Relaxed structures: Pm-3m ScAl3(100) on Fd-3m LaRh2(100)

9 cells of ScAl3(100) on 5 of LaRh2(100), with [001] along [01-3]; the film is strained by −1.5% and −1.5% in the plane and +1.1% along its normal. The learned potential PET-MAD placed the film on the substrate, for up to three pairs of terminations. DFT then relaxed up to 6 Å on each side of the interface, with the rest of the substrate held and the rest of the film rigid, and the same atoms of each slab alone.

The interface (81 Al, 35 La, 70 Rh and 27 Sc atoms), relaxed in r2SCAN+rVV10:
213
Lattice="5.3938 10.7876 0 -10.7876 5.3938 0 0 0 38.4" pbc="T T F"
La -0.006 2.683 6.987
La -5.4 8.077 6.987
La -0.006 8.077 6.987
La -5.4 13.47 6.987
La -0.006 13.47 6.987
Rh -8.088 4.1 7.856
Rh -2.695 4.1 7.856
Rh -8.092 6.669 7.865
Rh -2.698 6.669 7.865
Rh 2.696 6.669 7.865
Rh -8.088 9.494 7.856
Rh -2.695 9.494 7.856
Rh 2.699 9.494 7.856
Rh -2.698 12.063 7.865
Rh 2.696 12.063 7.865
La -5.398 5.382 8.855
La -0.005 5.382 8.855
La -5.398 10.775 8.855
La -0.004 10.775 8.855
La -5.398 16.169 8.855
Rh -4.043 2.692 9.673
Rh -1.351 2.69 9.675
Rh -9.437 8.086 9.673
Rh -6.745 8.084 9.675
Rh -4.043 8.086 9.673
Rh -1.351 8.084 9.675
Rh 1.351 8.086 9.673
Rh 4.042 8.084 9.675
Rh -4.043 13.479 9.673
Rh -1.351 13.478 9.675
La -8.093 5.392 10.704
La -2.699 5.392 10.704
La 2.695 5.392 10.704
La -2.699 10.786 10.704
La 2.695 10.786 10.704
Rh 0.001 1.346 11.603
Rh -5.393 4.036 11.607
Rh 0.001 4.036 11.607
Rh -5.393 6.74 11.603
Rh 0.001 6.74 11.603
Rh -5.393 9.43 11.607
Rh 0.001 9.43 11.607
Rh -5.393 12.134 11.603
Rh 0.001 12.134 11.603
Rh -5.393 14.824 11.607
La -2.697 2.697 12.572
La -8.091 8.091 12.572
La -2.697 8.091 12.572
La 2.697 8.091 12.572
La -2.697 13.484 12.572
Rh -9.439 5.394 13.525
Rh -6.742 5.394 13.525
Rh -4.045 5.394 13.525
Rh -1.348 5.394 13.525
Rh 1.348 5.394 13.525
Rh -6.742 10.788 13.525
Rh -4.045 10.788 13.525
Rh -1.348 10.788 13.525
Rh 1.348 10.788 13.525
Rh 4.045 10.788 13.525
La -5.364 8.061 14.355
La -0.016 8.081 14.421
La -5.394 2.706 14.489
La 0.022 2.753 14.495
La -5.421 13.482 14.452
Rh -8.121 6.716 15.425
Rh 2.648 6.71 15.427
Rh -8.115 9.416 15.402
Rh -2.642 9.459 15.421
Rh -2.654 12.134 15.421
Rh -2.809 14.788 15.396
Rh -2.711 1.388 15.452
Rh -2.638 4.077 15.459
Rh -2.616 6.751 15.453
Rh 2.639 9.437 15.452
La -5.345 10.763 16.281
La 5.28 10.823 16.252
La -5.591 5.431 16.384
La 0.077 10.803 16.396
La 0.016 5.411 16.487
Rh -6.617 8.103 17.107
Rh -4.059 8.121 17.126
Rh -4.037 2.799 17.313
Rh 1.248 8.027 17.267
Rh 3.878 8.081 17.285
Rh -1.265 2.698 17.386
Rh -1.42 8.206 17.419
Rh -4.249 13.263 17.37
Rh -1.336 13.629 17.362
Rh -9.296 7.984 17.455
La -2.851 5.393 18.246
La -8.552 4.757 18.284
La -2.549 11.13 18.349
La -8.017 10.477 18.388
La 2.848 11.125 18.418
Rh 0.039 4.02 19.317
Rh 0.127 9.636 19.276
Rh -5.286 11.263 19.317
Rh -7.219 7.464 19.443
Rh 0.179 12.58 19.401
Rh -0.193 6.843 19.518
Al 2.194 8.117 19.494
Rh -4.498 8.541 19.576
Rh -6.026 4.633 19.651
Rh -10.005 6.716 19.724
Rh -6.13 13.83 19.665
Al -2.141 8.245 19.904
Al -1.062 2.309 20.89
Al -4.186 3.763 20.917
Al -5.208 6.615 20.867
Al -1.607 13.634 20.911
Al -8.926 8.5 20.961
Al -6.294 9.309 20.991
Al -4.3 12.963 20.977
Al -5.512 15.684 21.028
Al -1.502 5.013 21.058
Al 1.143 5.69 21.143
Al -7.935 5.794 21.094
Al -3.67 10.25 21.135
Al -0.806 11.015 21.124
Al -6.969 12.02 21.126
Al 1.751 11.947 21.236
Al 0.186 8.429 21.346
Al 0.115 3.958 23.128
Sc -6.147 4.826 23.108
Al -3.462 5.748 23.076
Sc -9.823 6.633 23.126
Al -7.093 7.521 23.102
Sc -4.4 8.392 23.146
Al -3.477 14.735 23.096
Sc -2.587 3.071 23.19
Al 1.941 7.512 23.239
Al -1.72 9.328 23.172
Sc -7.957 10.217 23.218
Al -5.29 11.122 23.183
Al 3.657 11.134 23.164
Sc -2.611 12.03 23.161
Al 0.102 12.899 23.164
Sc -6.174 13.857 23.16
Sc -0.781 6.648 23.255
Sc 0.997 10.199 23.329
Al -0.796 2.132 25.231
Al -4.39 3.953 25.232
Al -7.983 5.733 25.221
Al -5.3 6.624 25.228
Al -2.613 7.523 25.236
Al -8.885 8.412 25.24
Al -3.499 10.219 25.246
Al -4.385 12.929 25.24
Al -1.699 13.84 25.226
Al -5.27 15.626 25.24
Al -1.685 4.837 25.256
Al 1.016 5.725 25.265
Al 0.094 8.422 25.295
Al -6.18 9.318 25.251
Al 2.826 9.332 25.258
Al -0.816 11.134 25.265
Al -7.068 12.029 25.266
Al 1.898 12.043 25.27
Sc -2.592 3.036 27.319
Al 0.109 3.935 27.311
Sc -6.188 4.834 27.319
Al -3.487 5.733 27.311
Sc -9.784 6.632 27.319
Sc -0.794 6.632 27.319
Al -7.083 7.531 27.311
Al 1.907 7.531 27.311
Sc -4.39 8.43 27.319
Al -1.689 9.329 27.311
Sc -7.986 10.228 27.319
Sc 1.004 10.228 27.319
Al -5.285 11.127 27.311
Al 3.705 11.127 27.311
Sc -2.592 12.026 27.319
Al 0.109 12.925 27.311
Sc -6.188 13.824 27.319
Al -3.487 14.723 27.311
Al -0.787 2.146 29.4
Al -4.383 3.944 29.4
Al -1.69 4.839 29.4
Al -7.979 5.742 29.4
Al 1.011 5.742 29.4
Al -5.286 6.637 29.4
Al -2.585 7.54 29.4
Al -8.882 8.434 29.4
Al 0.108 8.434 29.4
Al -6.181 9.338 29.4
Al 2.809 9.338 29.4
Al -3.488 10.232 29.4
Al -0.787 11.136 29.4
Al -7.084 12.03 29.4
Al 1.906 12.03 29.4
Al -4.383 12.933 29.4
Al -1.69 13.828 29.4
Al -5.286 15.626 29.4
Sc -2.592 3.038 31.429
Al 0.106 3.939 31.444
Sc -6.188 4.836 31.429
Al -3.49 5.737 31.444
Sc -9.784 6.634 31.429
Sc -0.794 6.634 31.429
Al -7.086 7.535 31.444
Al 1.904 7.535 31.444
Sc -4.39 8.432 31.429
Al -1.692 9.333 31.444
Sc -7.986 10.23 31.429
Sc 1.004 10.23 31.429
Al -5.288 11.131 31.444
Al 3.702 11.131 31.444
Sc -2.592 12.028 31.429
Al 0.106 12.929 31.444
Sc -6.188 13.826 31.429
Al -3.49 14.727 31.444

The strained slab of Pm-3m ScAl3(100) alone (81 Al and 27 Sc atoms), relaxed in r2SCAN+rVV10:
108
Lattice="5.3938 10.7876 0 -10.7876 5.3938 0 0 0 24" pbc="T T F"
Al -0.808 2.14 6.849
Al -4.403 3.938 6.849
Al -1.707 4.837 6.849
Al -7.999 5.736 6.849
Al 0.99 5.736 6.849
Al -5.303 6.635 6.849
Al -2.606 7.534 6.849
Al -8.899 8.433 6.849
Al 0.091 8.433 6.849
Al -6.201 9.332 6.849
Al 2.788 9.332 6.849
Al -3.505 10.231 6.849
Al -0.808 11.13 6.849
Al -7.101 12.029 6.849
Al 1.889 12.029 6.849
Al -4.404 12.928 6.849
Al -1.707 13.827 6.849
Al -5.303 15.625 6.849
Sc -2.605 3.039 8.944
Al 0.091 3.938 8.895
Sc -6.201 4.837 8.944
Al -3.504 5.736 8.895
Sc -9.797 6.635 8.944
Sc -0.807 6.635 8.944
Al -7.1 7.534 8.895
Al 1.889 7.534 8.895
Sc -4.403 8.433 8.944
Al -1.707 9.332 8.895
Sc -7.999 10.231 8.944
Sc 0.991 10.231 8.944
Al -5.302 11.13 8.895
Al 3.687 11.13 8.895
Sc -2.605 12.029 8.944
Al 0.091 12.928 8.895
Sc -6.201 13.827 8.944
Al -3.504 14.726 8.895
Al -0.807 2.14 10.987
Al -4.403 3.938 10.987
Al -1.706 4.837 10.988
Al -7.999 5.736 10.987
Al 0.991 5.736 10.987
Al -5.302 6.634 10.988
Al -2.605 7.534 10.987
Al -8.898 8.432 10.988
Al 0.092 8.432 10.988
Al -6.201 9.332 10.987
Al 2.789 9.332 10.987
Al -3.504 10.23 10.988
Al -0.807 11.13 10.987
Al -7.1 12.028 10.988
Al 1.89 12.028 10.988
Al -4.403 12.928 10.987
Al -1.706 13.826 10.988
Al -5.302 15.624 10.988
Al 0.095 3.938 13.046
Al -3.501 5.735 13.046
Al -7.097 7.533 13.046
Al 1.893 7.533 13.046
Al -1.703 9.331 13.046
Al -5.299 11.129 13.046
Al 3.691 11.129 13.046
Al 0.095 12.927 13.046
Al -3.501 14.725 13.046
Sc -2.606 3.038 13.055
Sc -6.201 4.836 13.055
Sc -9.797 6.634 13.055
Sc -0.808 6.634 13.055
Sc -4.404 8.432 13.055
Sc -8 10.23 13.055
Sc 0.99 10.23 13.055
Sc -2.606 12.028 13.055
Sc -6.201 13.826 13.055
Al -0.801 2.148 15.136
Al -4.397 3.946 15.136
Al -1.704 4.841 15.135
Al -7.992 5.744 15.136
Al 0.997 5.744 15.136
Al -5.3 6.639 15.135
Al -2.599 7.542 15.136
Al -8.896 8.437 15.135
Al 0.094 8.437 15.135
Al -6.194 9.34 15.136
Al 2.795 9.34 15.136
Al -3.502 10.235 15.135
Al -0.801 11.138 15.136
Al -7.098 12.033 15.135
Al 1.892 12.033 15.135
Al -4.397 12.936 15.136
Al -1.704 13.831 15.135
Al -5.3 15.628 15.135
Sc -2.606 3.04 17.165
Al 0.093 3.942 17.18
Sc -6.202 4.838 17.165
Al -3.503 5.739 17.18
Sc -9.798 6.636 17.165
Sc -0.808 6.636 17.165
Al -7.099 7.537 17.18
Al 1.891 7.537 17.18
Sc -4.404 8.434 17.165
Al -1.705 9.335 17.18
Sc -8 10.232 17.165
Sc 0.99 10.232 17.165
Al -5.301 11.133 17.18
Al 3.688 11.133 17.18
Sc -2.606 12.03 17.165
Al 0.093 12.931 17.18
Sc -6.202 13.828 17.165
Al -3.503 14.729 17.18

The interface (81 Al, 35 La, 70 Rh and 27 Sc atoms), relaxed in r2SCAN+rVV10:
213
Lattice="5.3938 10.7876 0 -10.7876 5.3938 0 0 0 38.4" pbc="T T F"
Rh -8.027 6.378 6.882
Rh -2.634 6.378 6.882
Rh 2.76 6.378 6.882
Rh -2.634 11.772 6.882
Rh 2.76 11.772 6.882
La -0.031 0.094 7.173
La -5.425 5.488 7.173
La -0.031 5.488 7.173
La -5.425 10.882 7.173
La -0.031 10.882 7.173
Rh -4.043 2.643 8.413
Rh -1.355 2.663 8.434
Rh -9.437 8.037 8.413
Rh -4.043 8.037 8.413
Rh 1.351 8.037 8.413
Rh -6.748 8.057 8.434
Rh -1.355 8.057 8.434
Rh -4.043 13.43 8.413
Rh -6.748 13.451 8.434
Rh -1.355 13.451 8.434
La -8.106 5.227 9.31
La -2.712 5.227 9.31
La -8.106 10.621 9.31
La -2.712 10.621 9.31
La 2.682 10.621 9.31
Rh -0.004 1.339 10.239
Rh -5.39 4.075 10.223
Rh 0.004 4.075 10.223
Rh -5.397 6.732 10.239
Rh -0.004 6.732 10.239
Rh -5.39 9.469 10.223
Rh 0.004 9.469 10.223
Rh -5.397 12.126 10.239
Rh -0.004 12.126 10.239
Rh -5.39 14.863 10.223
La -2.701 2.604 11.211
La -8.095 7.997 11.211
La -2.701 7.997 11.211
La 2.693 7.997 11.211
La -2.701 13.391 11.211
Rh -9.439 5.394 12.178
Rh -6.742 5.394 12.178
Rh -4.045 5.394 12.178
Rh -1.348 5.394 12.178
Rh 1.348 5.394 12.178
Rh -6.742 10.788 12.178
Rh -4.045 10.788 12.178
Rh -1.348 10.788 12.178
Rh 1.348 10.788 12.178
Rh 4.045 10.788 12.178
La -5.394 2.697 13.132
La 0 2.697 13.132
La -5.394 8.091 13.132
La 0 8.091 13.132
La -5.394 13.484 13.132
Rh -2.697 1.348 14.085
Rh -8.091 4.045 14.085
Rh -2.697 4.045 14.085
Rh -8.091 6.742 14.085
Rh -2.697 6.742 14.085
Rh 2.697 6.742 14.085
Rh -8.091 9.439 14.085
Rh -2.697 9.439 14.085
Rh 2.697 9.439 14.085
Rh -2.697 12.136 14.085
La -5.434 10.849 14.917
La -5.325 5.474 15.04
La 0.09 10.806 14.987
La 5.238 10.771 15.045
La -0.094 5.345 15.098
Rh -4.095 2.768 15.913
Rh -1.345 7.964 15.945
Rh 1.326 8.21 15.9
Rh -9.441 8.004 16.01
Rh -4.021 8.005 16.021
Rh -6.71 8.094 15.985
Rh 4.02 8.182 15.983
Rh -4.116 13.477 15.973
Rh -1.384 13.554 15.963
Rh -1.349 2.708 16.055
La -2.691 10.64 16.622
La -8.178 5.307 16.788
La 2.78 5.565 16.889
La 2.654 11.372 17.248
La -2.833 4.983 17.36
Rh -5.334 9.721 17.607
Rh 0.16 6.691 17.773
Rh -0.097 9.593 17.751
Rh -0.023 12.263 17.775
Rh -5.409 4.139 17.892
Rh -0.076 1.168 18.035
Rh 0.065 3.84 17.998
Rh -5.409 7.091 18.201
Rh -5.539 14.217 18.195
La -8.048 8.141 18.641
La -2.222 8.085 18.736
La 2.318 8.462 18.654
La -2.761 13.074 18.66
Rh -5.859 11.852 19.457
Rh -9.075 4.916 19.578
Al -6.579 5.406 19.601
Al -0.49 5.377 19.693
Al -5.04 2.781 19.988
Rh 1.994 5.699 19.964
Rh -4.882 9.253 20.034
Al 4.659 10.444 19.992
Rh 0.378 11.082 20.011
La -1.669 2.545 20.428
Al -4.899 13.748 20.996
Al -5.717 7.318 21.207
Al -6.807 10.147 21.21
Al -4.123 11.186 21.25
Al -2.547 5.755 21.257
Al -8.659 6.566 21.346
Al 3.365 7.375 21.312
Al 2.252 10.385 21.317
Al 1.276 3.848 21.37
Al -7.6 3.889 21.404
Rh -4.904 4.785 21.418
Al -0.479 9.352 21.392
Al -1.391 11.961 21.417
Al 0.557 6.913 21.463
Al -3.182 8.484 21.581
Al -0.524 4.838 23.123
Al -5.821 3.086 23.279
Al -9.433 4.823 23.332
Al -7.665 8.41 23.339
Sc 4.076 9.374 23.288
Sc 0.419 2.146 23.436
Sc -3.166 3.905 23.401
Sc 2.243 5.712 23.424
Sc -6.768 5.755 23.446
Al -4.089 6.589 23.364
Sc -1.343 7.557 23.429
Al 1.387 8.483 23.443
Sc -5.013 9.341 23.444
Sc 0.462 11.173 23.447
Al -5.852 12.029 23.383
Sc -3.173 12.906 23.402
Al -2.25 1.258 23.497
Al -2.262 10.248 23.45
Al -0.462 0.337 25.448
Al -2.265 5.741 25.445
Al -4.969 13.834 25.443
Al -4.065 2.158 25.466
Al -1.356 3.075 25.466
Al -7.651 3.941 25.455
Al 1.331 3.948 25.468
Al -4.969 4.836 25.472
Al -8.56 6.637 25.474
Al 0.44 6.636 25.468
Al -5.87 7.541 25.477
Al 3.141 7.553 25.454
Al -3.166 8.445 25.479
Al -0.451 9.345 25.485
Al -6.765 10.242 25.479
Al 2.256 10.245 25.474
Al -4.067 11.137 25.484
Al -1.363 12.04 25.479
Al -2.26 1.25 27.529
Sc 0.432 2.149 27.537
Al -5.856 3.048 27.529
Sc -3.163 3.946 27.537
Al -9.452 4.846 27.529
Al -0.463 4.846 27.529
Sc -6.759 5.745 27.537
Sc 2.23 5.744 27.537
Al -4.058 6.644 27.529
Sc -1.365 7.542 27.537
Al -7.654 8.442 27.529
Al 1.335 8.442 27.529
Sc -4.961 9.34 27.537
Sc 4.028 9.34 27.537
Al -2.26 10.239 27.529
Sc 0.433 11.138 27.537
Al -5.856 12.037 27.529
Sc -3.163 12.936 27.537
Al -0.464 0.355 29.618
Al -4.059 2.153 29.618
Al -1.359 3.056 29.618
Al -7.655 3.951 29.618
Al 1.334 3.951 29.618
Al -4.954 4.854 29.618
Al -2.261 5.749 29.618
Al -8.55 6.652 29.618
Al 0.439 6.652 29.618
Al -5.857 7.547 29.618
Al 3.132 7.547 29.618
Al -3.156 8.45 29.618
Al -0.464 9.345 29.618
Al -6.752 10.248 29.618
Al 2.237 10.248 29.618
Al -4.059 11.143 29.618
Al -1.359 12.046 29.618
Al -4.954 13.844 29.618
Sc 0.432 2.151 31.647
Sc -3.164 3.949 31.647
Sc -6.759 5.746 31.647
Sc 2.23 5.746 31.647
Sc -1.366 7.544 31.647
Sc -4.962 9.342 31.647
Sc 4.028 9.342 31.647
Sc 0.432 11.14 31.647
Sc -3.164 12.938 31.647
Al -2.263 1.254 31.662
Al -5.859 3.052 31.662
Al -9.455 4.85 31.662
Al -0.465 4.85 31.662
Al -4.061 6.648 31.662
Al -7.657 8.446 31.662
Al 1.333 8.446 31.662
Al -2.263 10.243 31.662
Al -5.859 12.041 31.662

The interface (81 Al, 35 La, 70 Rh and 27 Sc atoms), relaxed in r2SCAN+rVV10:
213
Lattice="5.3938 10.7876 0 -10.7876 5.3938 0 0 0 38.4" pbc="T T F"
La -0.006 2.683 6.867
La -5.4 8.077 6.867
La -0.006 8.077 6.867
La -5.4 13.47 6.867
La -0.006 13.47 6.867
Rh -8.088 4.1 7.735
Rh -2.695 4.1 7.735
Rh -8.092 6.669 7.744
Rh -2.698 6.669 7.744
Rh 2.696 6.669 7.744
Rh -8.088 9.494 7.735
Rh -2.695 9.494 7.735
Rh 2.699 9.494 7.735
Rh -2.698 12.063 7.744
Rh 2.696 12.063 7.744
La -5.398 5.382 8.734
La -0.005 5.382 8.734
La -5.398 10.775 8.734
La -0.004 10.775 8.734
La -5.398 16.169 8.734
Rh -4.043 2.692 9.553
Rh -1.351 2.69 9.554
Rh -9.437 8.086 9.553
Rh -6.745 8.084 9.554
Rh -4.043 8.086 9.553
Rh -1.351 8.084 9.554
Rh 1.351 8.086 9.553
Rh 4.042 8.084 9.554
Rh -4.043 13.479 9.553
Rh -1.351 13.478 9.554
La -8.093 5.392 10.584
La -2.699 5.392 10.584
La 2.695 5.392 10.584
La -2.699 10.786 10.584
La 2.695 10.786 10.584
Rh 0.001 1.346 11.482
Rh -5.393 4.036 11.487
Rh 0.001 4.036 11.487
Rh -5.393 6.74 11.482
Rh 0.001 6.74 11.482
Rh -5.393 9.43 11.487
Rh 0.001 9.43 11.487
Rh -5.393 12.134 11.482
Rh 0.001 12.134 11.482
Rh -5.393 14.824 11.487
La -2.697 2.697 12.451
La -8.091 8.091 12.451
La -2.697 8.091 12.451
La 2.697 8.091 12.451
La -2.697 13.484 12.451
Rh -9.439 5.394 13.405
Rh -6.742 5.394 13.405
Rh -4.045 5.394 13.405
Rh -1.348 5.394 13.405
Rh 1.348 5.394 13.405
Rh -6.742 10.788 13.405
Rh -4.045 10.788 13.405
Rh -1.348 10.788 13.405
Rh 1.348 10.788 13.405
Rh 4.045 10.788 13.405
La -5.4 8.111 14.308
La 0.039 8.074 14.307
La -5.419 13.504 14.339
La -0.019 13.454 14.308
La 0.005 2.7 14.37
Rh -2.713 9.43 15.23
Rh -2.644 1.335 15.266
Rh -2.7 4.015 15.293
Rh -8.108 6.758 15.283
Rh -2.644 6.755 15.312
Rh -8.084 9.436 15.287
Rh -2.732 12.148 15.293
Rh -2.774 14.831 15.327
Rh 2.741 6.75 15.372
Rh 2.715 9.427 15.365
La -5.398 5.373 16.125
La 0.075 10.731 16.159
La -10.731 5.404 16.308
La -0.052 5.467 16.257
La -5.466 10.79 16.258
Rh -4.147 2.516 17.123
Rh -4.011 8.129 17.127
Rh -1.323 2.614 17.25
Rh 1.334 2.783 17.227
Rh -6.664 8.027 17.166
Rh -1.35 8.258 17.198
Rh -1.442 13.531 17.188
Rh 1.398 7.99 17.32
Rh -4.053 13.417 17.288
Rh 4.059 8.202 17.358
La -2.773 4.896 18.118
La -2.696 10.809 18.082
La -7.936 5.759 18.164
La -8.244 10.469 18.16
La 2.804 11.049 18.272
Rh -5.42 3.9 19.033
Rh -0.224 12.072 19.021
Rh -5.071 6.555 19.096
Rh -0.466 6.905 19.163
Rh -5.35 9.28 19.219
Rh 0.306 9.513 19.171
Rh -5.543 12.063 19.239
Rh 0.167 1.493 19.345
Rh -0.22 4.156 19.289
Al -2.997 7.918 19.35
Rh -5.007 14.821 19.316
Sc 2.78 7.922 19.665
Sc -2.448 13.738 19.895
Al -1.456 2.721 20.937
Al -6.906 10.496 20.981
Sc 1.092 12.931 20.963
Sc 1.382 3.308 21.068
Al -8.882 5.862 21.124
Al 0.596 6.008 21.113
Sc -6.14 7.555 21.095
Sc -4.13 10.537 21.144
Al -5.299 4.841 21.201
Sc -2.374 5.535 21.155
Sc -0.78 8.567 21.173
Al 1.713 10.04 21.226
Sc 4.556 10.681 21.197
Al -1.346 11.377 21.162
Al -5.228 13.323 21.272
Al -3.303 12.549 23.136
Al -0.703 13.519 23.137
Al 0.221 1.715 23.23
Al -3.348 3.657 23.176
Al -0.571 4.415 23.192
Al 2.133 5.327 23.216
Al -7.035 5.361 23.196
Al -4.291 6.345 23.232
Al 1.177 7.977 23.192
Al 3.762 8.873 23.203
Al 2.854 11.725 23.189
Al -4.27 15.184 23.24
Al -7.862 8.02 23.328
Al -5.125 8.982 23.343
Al -2.401 9.802 23.29
Al 0.219 10.769 23.286
Al -6.033 11.625 23.289
Al -1.542 7.084 23.363
Al -1.558 2.652 25.314
Al -5.178 4.47 25.269
Sc -2.464 5.331 25.343
Al -8.774 6.225 25.331
Al 0.255 6.223 25.315
Al -6.941 9.848 25.347
Al 2.027 9.857 25.304
Sc 4.702 10.743 25.325
Al -1.541 11.653 25.298
Sc 1.143 12.579 25.332
Al -5.16 13.443 25.312
Sc -2.466 14.321 25.336
Sc 1.137 3.528 25.354
Sc -6.064 7.155 25.364
Sc 2.933 7.152 25.353
Al -3.351 8.043 25.373
Sc -0.645 8.936 25.367
Sc -4.223 10.757 25.36
Al 0.237 1.754 27.404
Al -3.359 3.552 27.404
Al -0.659 4.449 27.404
Al 2.034 5.35 27.404
Al -6.955 5.35 27.404
Al -4.255 6.247 27.404
Al -1.561 7.148 27.404
Al -7.851 8.045 27.404
Al 1.139 8.045 27.404
Al -5.157 8.946 27.404
Al 3.833 8.946 27.404
Al -2.457 9.843 27.404
Al 0.237 10.744 27.404
Al -6.053 11.641 27.404
Al 2.937 11.641 27.404
Al -3.359 12.542 27.404
Al -0.659 13.439 27.404
Al -4.255 15.237 27.404
Sc 1.135 3.55 29.446
Sc -2.461 5.348 29.446
Sc -6.057 7.146 29.446
Sc 2.933 7.146 29.446
Sc -0.663 8.944 29.446
Sc -4.259 10.742 29.446
Sc 4.731 10.742 29.446
Sc 1.135 12.54 29.446
Sc -2.461 14.338 29.446
Al -1.56 2.653 29.51
Al -5.156 4.451 29.51
Al -8.752 6.248 29.51
Al 0.238 6.248 29.51
Al -3.358 8.046 29.51
Al -6.954 9.844 29.51
Al 2.036 9.844 29.51
Al -1.56 11.642 29.51
Al -5.156 13.44 29.51
Al 0.237 1.754 31.574
Al -3.359 3.552 31.574
Al -0.662 4.454 31.577
Al -6.955 5.35 31.574
Al 2.035 5.35 31.574
Al -4.258 6.251 31.577
Al -1.561 7.148 31.574
Al -7.854 8.05 31.577
Al 1.136 8.05 31.577
Al -5.157 8.946 31.574
Al 3.833 8.946 31.574
Al -2.46 9.847 31.577
Al 0.237 10.743 31.574
Al -6.056 11.645 31.577
Al 2.934 11.645 31.577
Al -3.359 12.541 31.574
Al -0.662 13.443 31.577
Al -4.258 15.241 31.577

The strained slab of Pm-3m ScAl3(100) alone (81 Al and 27 Sc atoms), relaxed in r2SCAN+rVV10:
108
Lattice="5.3938 10.7876 0 -10.7876 5.3938 0 0 0 24" pbc="T T F"
Sc 1.143 3.559 6.782
Sc -2.453 5.357 6.782
Sc -6.049 7.155 6.782
Sc 2.941 7.155 6.782
Sc -0.655 8.953 6.782
Sc -4.251 10.751 6.782
Sc 4.739 10.751 6.782
Sc 1.143 12.549 6.782
Sc -2.453 14.346 6.782
Al -1.554 2.66 6.924
Al -5.15 4.458 6.924
Al -8.746 6.256 6.924
Al 0.244 6.256 6.924
Al -3.352 8.054 6.924
Al -6.948 9.852 6.924
Al 2.042 9.852 6.924
Al -1.554 11.65 6.924
Al -5.15 13.447 6.924
Al 0.244 1.761 8.86
Al -3.352 3.559 8.86
Al -0.655 4.458 8.86
Al -6.948 5.357 8.86
Al 2.042 5.357 8.86
Al -4.251 6.255 8.86
Al -1.554 7.155 8.86
Al -7.847 8.053 8.86
Al 1.143 8.053 8.86
Al -5.15 8.953 8.86
Al 3.84 8.953 8.86
Al -2.453 9.851 8.86
Al 0.244 10.751 8.86
Al -6.049 11.649 8.86
Al 2.941 11.649 8.86
Al -3.352 12.549 8.86
Al -0.655 13.447 8.86
Al -4.251 15.245 8.86
Al -1.554 2.659 10.95
Sc 1.143 3.558 10.939
Al -5.15 4.457 10.95
Sc -2.453 5.356 10.939
Al -8.746 6.255 10.95
Al 0.244 6.255 10.95
Sc -6.049 7.154 10.939
Sc 2.941 7.154 10.939
Al -3.352 8.053 10.95
Sc -0.655 8.952 10.939
Al -6.948 9.851 10.95
Al 2.042 9.851 10.95
Sc -4.251 10.75 10.939
Sc 4.739 10.75 10.939
Al -1.554 11.649 10.95
Sc 1.143 12.548 10.939
Al -5.15 13.447 10.95
Sc -2.453 14.346 10.939
Al 0.243 1.761 13.006
Al -3.353 3.559 13.006
Al -0.653 4.456 13.006
Al -6.949 5.357 13.006
Al 2.04 5.357 13.006
Al -4.249 6.254 13.006
Al -1.555 7.155 13.006
Al -7.845 8.052 13.006
Al 1.145 8.052 13.006
Al -5.151 8.953 13.006
Al 3.838 8.953 13.006
Al -2.451 9.85 13.006
Al 0.243 10.751 13.006
Al -6.047 11.648 13.006
Al 2.943 11.648 13.006
Al -3.353 12.549 13.006
Al -0.653 13.446 13.006
Al -4.249 15.244 13.006
Sc 1.141 3.557 15.048
Sc -2.455 5.355 15.048
Sc -6.051 7.153 15.048
Sc 2.939 7.153 15.048
Sc -0.657 8.951 15.048
Sc -4.253 10.749 15.048
Sc 4.737 10.749 15.048
Sc 1.141 12.547 15.048
Sc -2.455 14.345 15.048
Al -1.554 2.66 15.112
Al -5.15 4.458 15.112
Al -8.746 6.256 15.112
Al 0.244 6.256 15.112
Al -3.352 8.054 15.112
Al -6.948 9.851 15.112
Al 2.042 9.851 15.112
Al -1.554 11.649 15.112
Al -5.15 13.447 15.112
Al 0.243 1.761 17.176
Al -3.353 3.559 17.176
Al -0.656 4.461 17.179
Al -6.949 5.357 17.176
Al 2.041 5.357 17.176
Al -4.252 6.259 17.179
Al -1.555 7.155 17.176
Al -7.848 8.057 17.179
Al 1.142 8.057 17.179
Al -5.151 8.953 17.176
Al 3.839 8.953 17.176
Al -2.454 9.854 17.179
Al 0.243 10.751 17.176
Al -6.05 11.652 17.179
Al 2.94 11.652 17.179
Al -3.353 12.549 17.176
Al -0.656 13.45 17.179
Al -4.252 15.248 17.179
